Relaxed point defects in MgHf5N6 (C2/m)

Each is one defect in a periodic cell, named by the atoms that it adds and removes. Nearby atoms may have rearranged, and its site needn't be the most stable one. Unless it was free, the lattice is the bulk crystal's, which may come from another functional.

Ru in place of one N atom (Hf30Mg6N35Ru), relaxed in r2SCAN:
72
Lattice="-3.683 0 10.3889 4.5778 -4.7743 10.3823 9.1556 0 20.7646" pbc="T T T"
N -0.041 -0.011 3.985
Hf 0.905 -1.593 5.229
Mg -1.841 -0.003 5.221
Hf 2.735 -1.551 7.782
N 3.639 -3.192 9.039
N 0.921 -1.572 9.09
N -1.855 -0.025 9.083
Hf 4.52 -1.472 10.328
Hf 1.838 -3.177 10.404
Hf -0.922 -1.553 10.408
N 2.706 -1.531 11.678
Hf 0.928 -1.556 12.992
Hf 3.555 -3.191 13.104
Hf -1.761 -0.082 13.111
N 1.798 -3.199 14.343
N -0.896 -1.606 14.344
N 4.582 -1.548 14.319
Hf -0.011 -3.186 15.599
Hf 5.487 -3.19 15.579
Hf 2.736 -1.563 15.598
N 6.438 -4.773 16.838
N 3.639 -3.189 16.887
N 0.89 -1.571 16.899
N 6.405 -1.564 16.859
Hf 7.326 -3.209 18.146
Hf 4.575 -4.768 18.17
Hf 1.831 -3.211 18.203
Hf 4.579 -1.539 18.152
N 5.545 -3.185 19.441
N 8.228 -1.618 19.4
N 2.766 -1.535 19.435
N 8.212 -4.727 19.464
Mg 9.024 -0.222 20.565
Hf 3.786 -3.162 20.701
Mg 6.408 -4.768 20.774
Hf 9.162 -3.182 20.781
Hf 6.403 -1.573 20.77
Ru 1.719 -3.377 21.938
N 4.641 -4.773 22.047
N 7.304 -0.018 22.04
N 7.322 -3.172 22.067
N 4.593 -1.556 22.076
Hf 8.228 -4.767 23.368
Hf 5.505 -3.223 23.371
Hf 2.72 -1.552 23.374
Hf 8.26 -1.52 23.366
N 6.377 -4.768 24.709
N 3.692 -3.19 24.705
N 9.169 -3.187 24.659
N 6.416 -1.569 24.663
N 3.627 -0.009 24.687
Mg 4.582 -4.767 25.986
Mg 10.067 -4.77 25.952
Hf 7.323 -3.185 25.953
Hf 4.573 -1.587 25.963
N 8.261 -4.754 27.236
N 5.482 -3.19 27.251
N 10.967 -3.204 27.259
N 8.223 -1.576 27.26
Hf 6.407 -4.763 28.541
Hf 11.883 -4.753 28.522
Hf 6.426 -1.563 28.528
Hf 9.152 -3.21 28.565
N 10.051 -4.761 29.878
N 7.325 -3.182 29.853
Mg 8.227 -4.77 31.156
N 6.416 -4.741 32.435
N 6.384 -1.626 32.449
N 9.137 -3.19 32.456
Hf 10.066 -4.764 33.755
Hf 7.316 -3.198 33.756
N 10.085 -4.773 37.632
